Relaxed structures: amorphous BPO4 on GaN

The learned potential PET-MAD made the insulator by melting and quenching. DFT then relaxed each cell, the stacks only partly.

A periodic stack with two interfaces, and hydrogen caps where the channel is cut (B21Ga120H18N120O93P21), relaxed in r2SCAN:
393
Lattice="9.5674 5.5237 0 -9.5674 5.5237 0 0 0 53.1588" pbc="T T T"
Ga 4.812 2.794 0.021
Ga -6.351 5.537 0.041
Ga 3.224 5.584 0.036
Ga -1.607 8.228 0.042
Ga 6.422 5.554 0.111
Ga 9.559 5.523 0.267
N 0.04 1.856 0.589
N 3.207 1.865 0.606
N -7.963 4.601 0.575
N -1.557 4.615 0.608
N 1.601 4.597 0.629
N -3.226 7.261 0.555
N -3.131 1.865 0.691
N -4.845 4.58 0.705
N 4.818 4.623 0.676
N -0.025 7.383 0.715
N 3.182 7.41 0.655
N -1.581 10.097 0.685
Ga -3.187 1.857 2.596
Ga 0.001 1.869 2.586
Ga 3.189 1.85 2.573
Ga -4.784 4.594 2.607
Ga -1.589 4.612 2.557
Ga 1.59 4.603 2.567
Ga 4.781 4.609 2.609
Ga -3.199 7.337 2.55
Ga 0 7.363 2.611
Ga 3.193 7.375 2.576
Ga -1.604 10.116 2.639
Ga 1.611 10.111 2.597
N 0 0 3.237
N -4.784 2.762 3.237
N -1.595 2.762 3.237
N 1.595 2.762 3.237
N 4.784 2.762 3.237
N -6.378 5.524 3.237
N -3.189 5.524 3.237
N 0 5.524 3.237
N 3.189 5.524 3.237
N 6.378 5.524 3.237
N -1.595 8.286 3.237
N 1.595 8.286 3.237
Ga 0 0 5.194
Ga -4.784 2.762 5.194
Ga -1.595 2.762 5.194
Ga 1.595 2.762 5.194
Ga 4.784 2.762 5.194
Ga -6.378 5.524 5.194
Ga -3.189 5.524 5.194
Ga 0 5.524 5.194
Ga 3.189 5.524 5.194
Ga 6.378 5.524 5.194
Ga -1.595 8.286 5.194
Ga 1.595 8.286 5.194
N -3.189 1.841 5.835
N 0 1.841 5.835
N 3.189 1.841 5.835
N -7.973 4.603 5.835
N -4.784 4.603 5.835
N -1.595 4.603 5.835
N 1.595 4.603 5.835
N 4.784 4.603 5.835
N 7.973 4.603 5.835
N -3.189 7.365 5.835
N 0 7.365 5.835
N 3.189 7.365 5.835
Ga -3.189 1.841 7.792
Ga 0 1.841 7.792
Ga 3.189 1.841 7.792
Ga -7.973 4.603 7.792
Ga -4.784 4.603 7.792
Ga -1.595 4.603 7.792
Ga 1.595 4.603 7.792
Ga 4.784 4.603 7.792
Ga 7.973 4.603 7.792
Ga -3.189 7.365 7.792
Ga 0 7.365 7.792
Ga 3.189 7.365 7.792
N 0 0 8.432
N -4.784 2.762 8.432
N -1.595 2.762 8.432
N 1.595 2.762 8.432
N 4.784 2.762 8.432
N -6.378 5.524 8.432
N -3.189 5.524 8.432
N 0 5.524 8.432
N 3.189 5.524 8.432
N 6.378 5.524 8.432
N -1.595 8.286 8.432
N 1.595 8.286 8.432
Ga 0 0 10.389
Ga -4.784 2.762 10.389
Ga -1.595 2.762 10.389
Ga 1.595 2.762 10.389
Ga 4.784 2.762 10.389
Ga -6.378 5.524 10.389
Ga -3.189 5.524 10.389
Ga 0 5.524 10.389
Ga 3.189 5.524 10.389
Ga 6.378 5.524 10.389
Ga -1.595 8.286 10.389
Ga 1.595 8.286 10.389
N -3.189 1.841 11.029
N 0 1.841 11.029
N 3.189 1.841 11.029
N -7.973 4.603 11.029
N -4.784 4.603 11.029
N -1.595 4.603 11.029
N 1.595 4.603 11.029
N 4.784 4.603 11.029
N 7.973 4.603 11.029
N -3.189 7.365 11.029
N 0 7.365 11.029
N 3.189 7.365 11.029
H -3.189 1.841 12.049
H 0 1.841 12.049
H 3.189 1.841 12.049
H -7.973 4.603 12.049
H -1.595 4.603 12.049
H 4.784 4.603 12.049
H -3.189 7.365 12.049
H 0 7.365 12.049
H 3.189 7.365 12.049
H -3.189 1.841 16.009
H 0 1.841 16.009
H 3.189 1.841 16.009
H -7.973 4.603 16.009
H -1.595 4.603 16.009
H 4.784 4.603 16.009
H -3.189 7.365 16.009
H 0 7.365 16.009
H 3.189 7.365 16.009
N -3.189 1.841 17.029
N 0 1.841 17.029
N 3.189 1.841 17.029
N -7.973 4.603 17.029
N -4.784 4.603 17.029
N -1.595 4.603 17.029
N 1.595 4.603 17.029
N 4.784 4.603 17.029
N 7.973 4.603 17.029
N -3.189 7.365 17.029
N 0 7.365 17.029
N 3.189 7.365 17.029
Ga 0 0 17.669
Ga -4.784 2.762 17.669
Ga -1.595 2.762 17.669
Ga 1.595 2.762 17.669
Ga 4.784 2.762 17.669
Ga -6.378 5.524 17.669
Ga -3.189 5.524 17.669
Ga 0 5.524 17.669
Ga 3.189 5.524 17.669
Ga 6.378 5.524 17.669
Ga -1.595 8.286 17.669
Ga 1.595 8.286 17.669
N 0 0 19.626
N -4.784 2.762 19.626
N -1.595 2.762 19.626
N 1.595 2.762 19.626
N 4.784 2.762 19.626
N -6.378 5.524 19.626
N -3.189 5.524 19.626
N 0 5.524 19.626
N 3.189 5.524 19.626
N 6.378 5.524 19.626
N -1.595 8.286 19.626
N 1.595 8.286 19.626
Ga -3.189 1.841 20.266
Ga 0 1.841 20.266
Ga 3.189 1.841 20.266
Ga -7.973 4.603 20.266
Ga -4.784 4.603 20.266
Ga -1.595 4.603 20.266
Ga 1.595 4.603 20.266
Ga 4.784 4.603 20.266
Ga 7.973 4.603 20.266
Ga -3.189 7.365 20.266
Ga 0 7.365 20.266
Ga 3.189 7.365 20.266
N -3.189 1.841 22.223
N 0 1.841 22.223
N 3.189 1.841 22.223
N -7.973 4.603 22.223
N -4.784 4.603 22.223
N -1.595 4.603 22.223
N 1.595 4.603 22.223
N 4.784 4.603 22.223
N 7.973 4.603 22.223
N -3.189 7.365 22.223
N 0 7.365 22.223
N 3.189 7.365 22.223
Ga 0 0 22.863
Ga -4.784 2.762 22.863
Ga -1.595 2.762 22.863
Ga 1.595 2.762 22.863
Ga 4.784 2.762 22.863
Ga -6.378 5.524 22.863
Ga -3.189 5.524 22.863
Ga 0 5.524 22.863
Ga 3.189 5.524 22.863
Ga 6.378 5.524 22.863
Ga -1.595 8.286 22.863
Ga 1.595 8.286 22.863
N 0 0 24.82
N -4.784 2.762 24.82
N -1.595 2.762 24.82
N 1.595 2.762 24.82
N 4.784 2.762 24.82
N -6.378 5.524 24.82
N -3.189 5.524 24.82
N 0 5.524 24.82
N 3.189 5.524 24.82
N 6.378 5.524 24.82
N -1.595 8.286 24.82
N 1.595 8.286 24.82
Ga 3.193 1.854 25.44
Ga -4.795 4.598 25.389
Ga 4.782 4.605 25.448
Ga -0.005 1.841 25.495
Ga -1.594 4.595 25.461
Ga 1.593 4.593 25.458
Ga -3.199 7.35 25.466
Ga 0.013 7.366 25.455
Ga 3.193 7.383 25.512
Ga 6.373 7.365 25.494
Ga -1.579 10.122 25.488
Ga 1.583 10.119 25.456
N -4.871 4.582 27.274
N 3.206 1.879 27.369
N -1.595 4.571 27.413
N 1.584 4.571 27.417
N 4.77 4.609 27.38
N -3.218 7.273 27.43
N 0.04 7.343 27.394
N 1.569 10.11 27.39
N -0.01 1.834 27.466
N 6.364 7.329 27.46
N 3.201 7.402 27.521
N -1.545 10.07 27.481
Ga -6.391 5.534 27.873
Ga 4.795 2.771 28.041
Ga -3.266 5.36 27.986
Ga 0.001 5.501 27.989
Ga 3.175 5.522 28.011
Ga 6.38 5.476 28.029
Ga -1.596 8.176 28.006
Ga -1.605 2.734 28.137
Ga 1.614 2.746 28.073
Ga -9.528 5.52 28.128
Ga 1.578 8.306 28.136
Ga -4.733 2.822 28.153
O -3.736 4.066 29.411
O -6.472 5.687 29.709
O -1.649 7.461 29.743
O 5.027 3.004 29.845
O 6.519 5.055 29.804
O 2.879 5.227 29.823
O 1.834 2.365 29.903
O -0.059 5.532 29.859
O -1.836 2.744 29.955
O -9.005 5.743 29.958
O 1.342 8.5 29.953
P -7.673 6.417 30.328
B -2.935 3.4 30.368
O 4.315 7.209 30.368
P 5.851 3.987 30.713
P -0.841 6.563 30.655
P 3.725 5.939 30.877
B 0.847 8.469 31.187
O 4.724 4.9 31.486
O -1.828 5.813 31.583
O 0.058 7.369 31.619
O -3.342 3.48 31.663
O -2.819 8.922 31.696
O -7.386 6.293 31.873
O 2.731 6.097 32.133
O -5.296 4.822 32.169
O 1.039 9.399 32.172
B -3.979 4.443 32.37
O -5.151 7.374 32.533
P -5.965 6.184 32.665
O 0.52 3.36 32.921
B -1.951 5.419 32.911
O -3.194 5.092 33.312
B 0.424 9.78 33.32
O -0.968 9.657 33.443
O -0.853 5.374 33.732
P 2.698 6.285 33.712
P 0.32 4.359 33.949
O 6.24 4.8 33.852
O 5.714 7.315 33.984
O -6.406 5.854 34.11
O 2.534 7.662 34.136
O 1.548 5.336 34.216
O 3.943 5.499 34.298
O -2.43 7.921 34.313
P -2.152 9.44 34.369
O 1.026 10.352 34.366
P 5.446 6.015 34.567
B -7.288 5.087 34.829
O -0.015 3.838 35.412
B -3.153 7.357 35.392
O -1.94 9.848 35.826
O -2.682 6.224 35.935
O -4.172 8.086 35.881
O 2.031 2.394 35.987
O -6.958 4.611 36.046
O 5.692 5.802 36.062
O -4.621 4.979 36.175
P 0.772 2.921 36.475
O -0.321 1.7 36.671
B -5.758 4.446 36.692
B -3.438 5.371 36.698
B 6.623 4.931 36.808
B -4.313 8.456 37.216
O -2.359 2.769 37.631
O 5.929 4.02 37.631
O 7.472 5.777 37.68
O -0.13 6.68 37.654
P -1.401 1.565 37.798
O -5.768 3.718 37.836
O 0.62 3.723 37.76
O -2.965 5.015 37.933
O -5.066 7.625 37.994
O 2.203 7.565 38.217
B -2.343 3.948 38.417
B 2.577 8.869 38.356
P 0.911 6.754 38.668
O 2.731 3.472 38.906
O -7.004 6.487 38.94
B 1.423 4.023 39.034
O 1.803 9.766 39.016
O -0.741 1.641 39.182
O 1.526 5.452 39.204
P 3.547 2.205 39.267
O -1.706 3.938 39.617
B -7.455 5.412 39.653
O 0.417 7.572 39.954
O 0.689 3.435 40.154
P -0.728 2.89 40.318
O -5.362 7.633 40.551
O -7.685 5.479 41.004
P 0.801 7.766 41.479
O 2.267 8.49 41.538
O -1.153 2.388 41.597
O 0.157 9.213 41.838
P 1.623 9.898 42.107
O 0.557 6.613 42.309
O -7.628 4.816 43.437
O -5.647 3.382 47.266
O -0.78 7.705 47.426
O 1.484 8.336 47.675
O -2.58 6.245 48.103
B -1.875 7.483 48.169
B 0.382 7.747 48.204
P 2.995 8.325 48.226
O 3.196 7.176 49.116
O -2.305 8.359 49.13
O -4.732 5.577 49.178
O -6.833 4.173 49.401
P -3.179 5.603 49.368
O -6.957 6.663 49.371
O 0.243 7.163 49.422
O 3.149 3.411 49.521
O -2.561 4.258 49.571
O 4.886 5.262 49.817
O -3.415 2.073 49.886
P -6.174 5.42 49.863
B 2.435 2.321 50.114
B -2.316 7.88 50.412
P 3.957 4.223 50.563
O -2.89 6.549 50.589
B -2.708 3.282 50.717
P 5.602 6.446 50.68
B 0.637 7.047 50.749
O 1.773 2.347 51.252
O -1.52 2.846 51.273
O 4.831 3.202 51.314
O -5.972 5.528 51.356
O 6.687 5.663 51.434
O 0.139 5.927 51.362
O 1.324 8.057 51.355
O -1.759 8.503 51.42
O 2.978 4.927 51.46
O -3.63 3.887 51.704
O 4.57 6.942 51.692
Ga -4.698 2.765 53.055
Ga -1.572 2.775 53.078
Ga 1.635 2.79 53.054
Ga -3.231 5.306 53.079
Ga 0.029 5.57 53.126
Ga 1.563 8.232 53.13

A periodic stack with two interfaces, and hydrogen caps where the channel is cut (B21Ga120H18N120O93P21), relaxed in r2SCAN:
393
Lattice="9.5674 5.5237 0 -9.5674 5.5237 0 0 0 51.44" pbc="T T T"
Ga -0.042 5.542 0.003
Ga 4.734 8.234 0.029
Ga -1.63 2.745 0.15
Ga 1.621 8.312 0.054
Ga -6.367 5.484 0.208
N -0.01 1.846 0.579
N 3.183 1.856 0.603
N -1.654 4.596 0.598
N 1.574 4.626 0.596
N 4.8 4.637 0.594
N -3.18 7.378 0.583
N -1.547 10.118 0.609
N -4.78 4.548 0.716
N 0.023 7.361 0.654
N 3.153 7.368 0.732
N 6.379 7.36 0.671
N -7.974 4.617 0.772
Ga 0.005 1.832 2.585
Ga 3.191 1.852 2.588
Ga -4.777 4.587 2.628
Ga -1.607 4.609 2.593
Ga 1.598 4.618 2.563
Ga 4.785 4.615 2.554
Ga -3.188 7.371 2.56
Ga 0.009 7.37 2.594
Ga 3.181 7.366 2.62
Ga 6.37 7.36 2.613
Ga -1.584 10.125 2.564
Ga 1.589 10.122 2.653
N 0 0 3.237
N -4.784 2.762 3.237
N -1.595 2.762 3.237
N 1.595 2.762 3.237
N 4.784 2.762 3.237
N -6.378 5.524 3.237
N -3.189 5.524 3.237
N 0 5.524 3.237
N 3.189 5.524 3.237
N 6.378 5.524 3.237
N -1.595 8.286 3.237
N 1.595 8.286 3.237
Ga 0 0 5.194
Ga -4.784 2.762 5.194
Ga -1.595 2.762 5.194
Ga 1.595 2.762 5.194
Ga 4.784 2.762 5.194
Ga -6.378 5.524 5.194
Ga -3.189 5.524 5.194
Ga 0 5.524 5.194
Ga 3.189 5.524 5.194
Ga 6.378 5.524 5.194
Ga -1.595 8.286 5.194
Ga 1.595 8.286 5.194
N -3.189 1.841 5.835
N 0 1.841 5.835
N 3.189 1.841 5.835
N -7.973 4.603 5.835
N -4.784 4.603 5.835
N -1.595 4.603 5.835
N 1.595 4.603 5.835
N 4.784 4.603 5.835
N 7.973 4.603 5.835
N -3.189 7.365 5.835
N 0 7.365 5.835
N 3.189 7.365 5.835
Ga -3.189 1.841 7.792
Ga 0 1.841 7.792
Ga 3.189 1.841 7.792
Ga -7.973 4.603 7.792
Ga -4.784 4.603 7.792
Ga -1.595 4.603 7.792
Ga 1.595 4.603 7.792
Ga 4.784 4.603 7.792
Ga 7.973 4.603 7.792
Ga -3.189 7.365 7.792
Ga 0 7.365 7.792
Ga 3.189 7.365 7.792
N 0 0 8.432
N -4.784 2.762 8.432
N -1.595 2.762 8.432
N 1.595 2.762 8.432
N 4.784 2.762 8.432
N -6.378 5.524 8.432
N -3.189 5.524 8.432
N 0 5.524 8.432
N 3.189 5.524 8.432
N 6.378 5.524 8.432
N -1.595 8.286 8.432
N 1.595 8.286 8.432
Ga 0 0 10.389
Ga -4.784 2.762 10.389
Ga -1.595 2.762 10.389
Ga 1.595 2.762 10.389
Ga 4.784 2.762 10.389
Ga -6.378 5.524 10.389
Ga -3.189 5.524 10.389
Ga 0 5.524 10.389
Ga 3.189 5.524 10.389
Ga 6.378 5.524 10.389
Ga -1.595 8.286 10.389
Ga 1.595 8.286 10.389
N -3.189 1.841 11.029
N 0 1.841 11.029
N 3.189 1.841 11.029
N -7.973 4.603 11.029
N -4.784 4.603 11.029
N -1.595 4.603 11.029
N 1.595 4.603 11.029
N 4.784 4.603 11.029
N 7.973 4.603 11.029
N -3.189 7.365 11.029
N 0 7.365 11.029
N 3.189 7.365 11.029
H -3.189 1.841 12.049
H 0 1.841 12.049
H 3.189 1.841 12.049
H -7.973 4.603 12.049
H -1.595 4.603 12.049
H 4.784 4.603 12.049
H -3.189 7.365 12.049
H 0 7.365 12.049
H 3.189 7.365 12.049
H -3.189 1.841 16.009
H 0 1.841 16.009
H 3.189 1.841 16.009
H -7.973 4.603 16.009
H -1.595 4.603 16.009
H 4.784 4.603 16.009
H -3.189 7.365 16.009
H 0 7.365 16.009
H 3.189 7.365 16.009
N -3.189 1.841 17.029
N 0 1.841 17.029
N 3.189 1.841 17.029
N -7.973 4.603 17.029
N -4.784 4.603 17.029
N -1.595 4.603 17.029
N 1.595 4.603 17.029
N 4.784 4.603 17.029
N 7.973 4.603 17.029
N -3.189 7.365 17.029
N 0 7.365 17.029
N 3.189 7.365 17.029
Ga 0 0 17.669
Ga -4.784 2.762 17.669
Ga -1.595 2.762 17.669
Ga 1.595 2.762 17.669
Ga 4.784 2.762 17.669
Ga -6.378 5.524 17.669
Ga -3.189 5.524 17.669
Ga 0 5.524 17.669
Ga 3.189 5.524 17.669
Ga 6.378 5.524 17.669
Ga -1.595 8.286 17.669
Ga 1.595 8.286 17.669
N 0 0 19.626
N -4.784 2.762 19.626
N -1.595 2.762 19.626
N 1.595 2.762 19.626
N 4.784 2.762 19.626
N -6.378 5.524 19.626
N -3.189 5.524 19.626
N 0 5.524 19.626
N 3.189 5.524 19.626
N 6.378 5.524 19.626
N -1.595 8.286 19.626
N 1.595 8.286 19.626
Ga -3.189 1.841 20.266
Ga 0 1.841 20.266
Ga 3.189 1.841 20.266
Ga -7.973 4.603 20.266
Ga -4.784 4.603 20.266
Ga -1.595 4.603 20.266
Ga 1.595 4.603 20.266
Ga 4.784 4.603 20.266
Ga 7.973 4.603 20.266
Ga -3.189 7.365 20.266
Ga 0 7.365 20.266
Ga 3.189 7.365 20.266
N -3.189 1.841 22.223
N 0 1.841 22.223
N 3.189 1.841 22.223
N -7.973 4.603 22.223
N -4.784 4.603 22.223
N -1.595 4.603 22.223
N 1.595 4.603 22.223
N 4.784 4.603 22.223
N 7.973 4.603 22.223
N -3.189 7.365 22.223
N 0 7.365 22.223
N 3.189 7.365 22.223
Ga 0 0 22.863
Ga -4.784 2.762 22.863
Ga -1.595 2.762 22.863
Ga 1.595 2.762 22.863
Ga 4.784 2.762 22.863
Ga -6.378 5.524 22.863
Ga -3.189 5.524 22.863
Ga 0 5.524 22.863
Ga 3.189 5.524 22.863
Ga 6.378 5.524 22.863
Ga -1.595 8.286 22.863
Ga 1.595 8.286 22.863
N 0 0 24.82
N -4.784 2.762 24.82
N -1.595 2.762 24.82
N 1.595 2.762 24.82
N 4.784 2.762 24.82
N -6.378 5.524 24.82
N -3.189 5.524 24.82
N 0 5.524 24.82
N 3.189 5.524 24.82
N 6.378 5.524 24.82
N -1.595 8.286 24.82
N 1.595 8.286 24.82
Ga -3.193 1.853 25.422
Ga 4.773 4.582 25.444
Ga 3.184 7.367 25.448
Ga 0.007 1.849 25.467
Ga -7.968 4.604 25.521
Ga -4.783 4.612 25.454
Ga -1.604 4.613 25.481
Ga 1.601 4.617 25.461
Ga -6.375 7.363 25.456
Ga -3.186 7.365 25.468
Ga -0.001 7.354 25.498
Ga -1.575 10.123 25.463
N 0.025 1.895 27.415
N -4.786 4.609 27.368
N -1.627 4.61 27.434
N 4.803 4.554 27.412
N 1.656 4.668 27.394
N -6.374 7.364 27.364
N -3.16 7.379 27.38
N 3.187 7.384 27.368
N 6.364 7.364 27.378
N 8.013 4.641 27.467
N -0.012 7.329 27.461
N 1.581 10.131 27.54
Ga 6.373 5.519 27.818
Ga -4.802 2.799 27.96
Ga -1.602 2.78 28.013
Ga 1.661 2.81 27.995
Ga 3.252 5.566 28.034
Ga 0.022 0.087 28.136
Ga -6.343 5.548 28.099
Ga -3.217 5.55 28.086
Ga 0.012 5.469 28.098
Ga -4.775 8.223 28.088
Ga 1.586 8.245 28.101
Ga -1.603 8.275 28.08
O -1.851 2.245 29.781
O 1.917 3.104 29.774
O -0.054 4.669 29.762
O 4.026 5.78 29.755
O 1.668 7.762 29.845
O 4.724 8.217 29.804
O -6.047 5.732 29.869
O -3.518 5.664 29.861
O -4.698 7.89 29.859
O -1.455 8.359 29.876
O -0.049 0.517 30.001
P -4.759 6.432 30.504
P 4.347 6.994 30.622
P -0.813 1.637 30.722
P 0.983 3.949 30.689
O 6.877 4.677 30.802
B -1.778 9.107 30.914
B 1.965 7.783 31.144
O 0.063 2.736 31.343
O 5.576 6.66 31.509
O 3.224 7.354 31.608
O 1.632 4.757 31.701
O -1.574 1.052 31.958
O -4.769 6.444 31.956
P 6.675 5.649 32.053
O 1.17 8.287 32.127
O -1.2 9.003 32.15
O -0.634 6.579 32.81
P -0.203 7.957 32.793
O 6.416 5.121 33.362
O 0.628 1.856 33.952
O 0.059 8.675 34.201
O -3.195 6.844 34.737
O 2.34 3.558 34.846
P 1.554 2.169 35.011
O -6.841 6.646 35.24
O 4.119 5.249 35.691
P -0.286 8.421 35.721
O -0.756 6.862 35.807
P -2.324 7.277 35.803
O -1.856 8.825 35.874
P 3.381 4.047 35.973
B -5.726 6.947 35.969
O 4.255 2.723 36.183
O 0.9 2.312 36.458
O -5.035 5.911 36.561
O 0.688 8.954 36.637
O 2.459 4.094 37.272
O -2.824 6.935 37.273
P 1.53 2.886 37.833
P -4.079 6.092 37.775
O 2.546 1.766 38.207
O -3.521 4.75 38.187
O 0.534 3.315 38.784
O -4.718 6.945 38.845
B -4.071 4.09 39.427
O -5.499 4.315 39.384
B -6.118 7.247 39.374
O -3.722 2.711 39.523
O 3.517 3.038 39.97
B -6.142 4.973 40.343
O -6.534 6.256 40.327
O -3.445 4.889 40.549
B -3.612 2.109 40.706
O 5.958 6.249 40.797
P 3.645 3.695 41.355
O 5.237 3.993 41.469
O -6.369 4.272 41.581
O 2.827 4.855 41.631
O -3.481 2.82 41.905
P -3.104 4.361 41.952
O 7.439 4.78 42.136
P 5.91 5.307 42.05
O 3.555 2.486 42.398
O -1.852 4.678 42.6
B 2.592 1.654 42.85
O 1.264 1.891 42.889
P -5.846 4.704 42.945
O -4.326 5.002 42.869
O 0.155 9.681 43.124
P 8.491 4.902 43.309
O 5.406 5.833 43.303
O -0.864 0.939 43.46
O -6.541 5.977 43.453
B 0.321 1.555 43.806
O -6.113 3.561 43.913
O 7.615 4.525 44.574
O 0.588 1.842 45.119
B -5.371 3.202 45.081
O 4.062 7.481 45.466
O -1.877 7.771 45.527
O -4.625 4.217 45.59
O -2.809 5.633 45.762
O -0.419 5.892 45.98
P -1.881 9.251 45.956
O 2.091 6.281 46.142
B -3.452 4.548 46.209
B -1.812 6.497 46.202
B -0.017 2.147 46.274
O -1.278 2.58 46.41
O 6.217 3.991 46.476
O 4.342 5.404 46.547
B 3.684 6.675 46.545
B 5.632 5.215 46.811
P 0.827 5.989 46.822
O -0.803 9.701 46.84
O -3.039 3.819 47.322
O 0.823 2.114 47.418
O 6.404 6.193 47.411
B -2.108 2.874 47.48
O 0.913 4.557 47.565
O -1.952 6.699 47.711
O 3.038 3.219 47.776
O 3.589 7.367 47.758
O 0.504 6.992 48.02
P 1.552 3.258 48.125
O -5.471 6.666 48.135
B 3.977 2.445 48.523
B 6.945 6.463 48.63
O -1.979 2.19 48.708
P -0.908 6.921 48.78
B -5.165 5.778 49.143
B 3.759 7.035 49.052
O 4.525 3.006 49.6
O 1.311 3.181 49.61
B -7.725 4.638 49.582
O 3.058 5.977 49.617
O -1.196 8.171 49.59
O -6.313 5.147 49.73
O -8.676 5.582 49.726
O 6.922 5.616 49.673
O -3.961 5.667 49.694
O -0.762 5.701 49.709
O 4.703 7.769 49.746
O 1.743 8.835 49.734
Ga 1.586 2.786 51.421
Ga 4.792 2.799 51.385
Ga -9.516 5.503 51.374
Ga -3.281 5.517 51.392
Ga 6.418 5.541 51.392
Ga 3.191 5.585 51.376
Ga -1.55 8.285 51.43
